Relaxed crystal structures

LiBa2B5O10 (P21/m), relaxed in r2SCAN:
{"group": "P2_1/m", "cell": {"a": 4.416, "b": 14.581, "c": 6.719, "beta": 104.31}, "sites": [["Li", "2e", 0.0125, 0.25, 0.0229], ["Ba", "4f", 0.3338, 0.5885, 0.6966], ["B", "2e", 0.2334, 0.25, 0.4974], ["B", "4f", 0.0484, 0.5796, 0.1779], ["B", "4f", 0.44, 0.1637, 0.8239], ["O", "2e", 0.0529, 0.25, 0.3053], ["O", "2e", 0.3775, 0.25, 0.9167], ["O", "4f", 0.1715, 0.5131, 0.3096], ["O", "4f", 0.2201, 0.6454, 0.1052], ["O", "4f", 0.2779, 0.0868, 0.8973], ["O", "4f", 0.3319, 0.1678, 0.5974]]}

Cd2InO2(BO3) (Pbam), relaxed in r2SCAN:
{"group": "Pbam", "cell": {"a": 10.238, "b": 13.026, "c": 3.309}, "sites": [["Cd", "2a", 0, 0, 0], ["Cd", "2d", 0, 0.5, 0.5], ["Cd", "4g", 0.0009, 0.2753, 0], ["In", "4h", 0.2433, 0.117, 0.5], ["B", "4h", 0.2671, 0.3626, 0.5], ["O", "4h", 0.3354, 0.455, 0.5], ["O", "4g", 0.3805, 0.0842, 0], ["O", "4h", 0.1323, 0.3594, 0.5], ["O", "4g", 0.1148, 0.1391, 0], ["O", "4h", 0.3371, 0.2706, 0.5]]}

TlCd2O2(BO3) (Pbam), relaxed in r2SCAN:
{"group": "Pbam", "cell": {"a": 10.191, "b": 13.264, "c": 3.412}, "sites": [["Cd", "2a", 0, 0, 0], ["Cd", "2d", 0, 0.5, 0.5], ["Cd", "4g", 0.007, 0.279, 0], ["Tl", "4h", 0.2435, 0.1198, 0.5], ["B", "4h", 0.2744, 0.363, 0.5], ["O", "4h", 0.3435, 0.4534, 0.5], ["O", "4g", 0.3895, 0.0828, 0], ["O", "4h", 0.1388, 0.3592, 0.5], ["O", "4g", 0.1102, 0.14, 0], ["O", "4h", 0.3479, 0.2738, 0.5]]}

Cu3In(BO3)2 (R-3), relaxed in r2SCAN:
{"group": "R-3", "cell": {"a": 5.037, "c": 17.411}, "sites": [["In", "3a", 0, 0, 0], ["Cu", "9d", 0.5, 0, 0.5], ["B", "6c", 0, 0, 0.4078], ["O", "18f", 0.2951, 0.3745, 0.0757]]}

PbCd5O4(BO3)2 (Pnma), relaxed in r2SCAN:
{"group": "Pnma", "cell": {"a": 10.162, "b": 6.792, "c": 13.19}, "sites": [["Cd", "4a", 0, 0, 0], ["Cd", "4c", 0.0154, 0.25, 0.5014], ["Cd", "8d", 0.0059, -0.0015, 0.278], ["Pb", "4c", 0.2467, 0.25, 0.1162], ["Cd", "4c", 0.2398, 0.75, 0.1212], ["B", "4c", 0.2754, 0.25, 0.3622], ["B", "4c", 0.2708, 0.75, 0.362], ["O", "4c", 0.345, 0.25, 0.4519], ["O", "4c", 0.3378, 0.75, 0.4551], ["O", "8d", 0.3887, 0.0172, 0.0819], ["O", "4c", 0.1398, 0.25, 0.3583], ["O", "4c", 0.1344, 0.75, 0.3582], ["O", "8d", 0.1125, 0.0142, 0.1395], ["O", "4c", 0.3454, 0.25, 0.2698], ["O", "4c", 0.3467, 0.75, 0.2746]]}

Hg3CdIn2O4(BO3)2 (Pbam), relaxed in r2SCAN:
{"group": "Pbam", "cell": {"a": 10.775, "b": 12.813, "c": 3.374}, "sites": [["Hg", "2a", 0, 0, 0], ["Cd", "2d", 0, 0.5, 0.5], ["Hg", "4g", -0.0101, 0.2663, 0], ["In", "4h", 0.2444, 0.1202, 0.5], ["B", "4h", 0.249, 0.3702, 0.5], ["O", "4h", 0.3175, 0.4617, 0.5], ["O", "4g", 0.3771, 0.0958, 0], ["O", "4h", 0.1219, 0.3699, 0.5], ["O", "4g", 0.1113, 0.1371, 0], ["O", "4h", 0.3117, 0.276, 0.5]]}

PbBO3 (R-3), relaxed in r2SCAN:
{"group": "R-3", "cell": {"a": 5.059, "c": 17.372}, "sites": [["Pb", "3a", 0, 0, 0], ["Pb", "3b", 0, 0, 0.5], ["B", "6c", 0, 0, 0.237], ["O", "18f", 0.2553, -0.0309, 0.2399]]}

Tl2Cd3ZnO4(BO3)2 (Pbam), relaxed in r2SCAN:
{"group": "Pbam", "cell": {"a": 10.13, "b": 13.107, "c": 3.345}, "sites": [["Cd", "2a", 0, 0, 0], ["Zn", "2d", 0, 0.5, 0.5], ["Cd", "4g", 0.009, 0.2815, 0], ["Tl", "4h", 0.2486, 0.115, 0.5], ["B", "4h", 0.2702, 0.3647, 0.5], ["O", "4h", 0.3444, 0.4538, 0.5], ["O", "4g", 0.3992, 0.0742, 0], ["O", "4h", 0.1338, 0.3681, 0.5], ["O", "4g", 0.1122, 0.1412, 0], ["O", "4h", 0.3413, 0.2735, 0.5]]}

PbHgCd4O4(BO3)2 (Pnma), relaxed in r2SCAN:
{"group": "Pnma", "cell": {"a": 10.388, "b": 6.819, "c": 13.075}, "sites": [["Hg", "4a", 0, 0, 0], ["Cd", "4c", 0.0176, 0.25, 0.4997], ["Cd", "8d", -0.0059, -0.0019, 0.2719], ["Pb", "4c", 0.2489, 0.25, 0.1087], ["Cd", "4c", 0.2396, 0.75, 0.1146], ["B", "4c", 0.2559, 0.25, 0.3561], ["B", "4c", 0.2538, 0.75, 0.3561], ["O", "4c", 0.3167, 0.25, 0.4477], ["O", "4c", 0.3166, 0.75, 0.4495], ["O", "8d", 0.3883, 0.0166, 0.0811], ["O", "4c", 0.1234, 0.25, 0.3458], ["O", "4c", 0.1206, 0.75, 0.3487], ["O", "8d", 0.1089, 0.0164, 0.1333], ["O", "4c", 0.3325, 0.25, 0.2662], ["O", "4c", 0.3334, 0.75, 0.2701]]}

NaBiCd4O4(BO3)2 (Pnma), relaxed in r2SCAN:
{"group": "Pnma", "cell": {"a": 10.035, "b": 6.771, "c": 13.241}, "sites": [["Cd", "4a", 0, 0, 0], ["Cd", "4c", 0.0307, 0.25, 0.5015], ["Cd", "8d", 0.0066, -0.0049, 0.2769], ["Bi", "4c", 0.2492, 0.25, 0.1135], ["Na", "4c", 0.2355, 0.75, 0.126], ["B", "4c", 0.2779, 0.25, 0.3586], ["B", "4c", 0.2702, 0.75, 0.3626], ["O", "4c", 0.3491, 0.25, 0.4459], ["O", "4c", 0.3337, 0.75, 0.4586], ["O", "8d", 0.3909, 0.0287, 0.08], ["O", "4c", 0.141, 0.25, 0.3547], ["O", "4c", 0.1321, 0.75, 0.3578], ["O", "8d", 0.1148, 0.0262, 0.1389], ["O", "4c", 0.3454, 0.25, 0.2638], ["O", "4c", 0.3516, 0.75, 0.2797]]}

TlCd2O2(BO3) (P2/m), relaxed in r2SCAN:
{"group": "P2/m", "cell": {"a": 11.398, "b": 3.406, "c": 5.971, "beta": 94.16}, "sites": [["Tl", "1a", 0, 0, 0], ["Cd", "1f", 0, 0.5, 0.5], ["Cd", "1d", 0.5, 0, 0], ["Tl", "1g", 0.5, 0, 0.5], ["Cd", "2n", 0.272, 0.5, 0.208], ["B", "2m", 0.2408, 0, 0.7116], ["O", "2n", 0.0867, 0.5, 0.1863], ["O", "2m", 0.1186, 0, 0.6885], ["O", "2m", 0.2999, 0, 0.5143], ["O", "2m", 0.2997, 0, 0.9228], ["O", "2n", 0.4644, 0.5, 0.2495]]}

TlCd2O2(BO3) (C2/m), relaxed in r2SCAN:
{"group": "C2/m", "cell": {"a": 22.821, "b": 6.809, "c": 5.969, "beta": 94.38}, "sites": [["Tl", "2a", 0, 0, 0], ["Cd", "2b", 0, 0.5, 0], ["Cd", "2c", 0, 0, 0.5], ["Tl", "2d", 0, 0.5, 0.5], ["Tl", "4i", 0.2505, 0, -0.0008], ["Cd", "4f", 0.25, 0.25, 0.5], ["Cd", "8j", 0.1141, 0.2496, 0.7819], ["B", "4i", 0.1297, 0, 0.2928], ["B", "4i", 0.1297, 0.5, 0.285], ["O", "8j", 0.2067, 0.2498, 0.8131], ["O", "4i", 0.1907, 0, 0.3075], ["O", "4i", 0.1906, 0.5, 0.3147], ["O", "4i", 0.1003, 0, 0.4859], ["O", "4i", 0.0994, 0.5, 0.4822], ["O", "4i", 0.1, 0, 0.0771], ["O", "4i", 0.1011, 0.5, 0.0737], ["O", "8j", 0.018, 0.25, 0.7558]]}
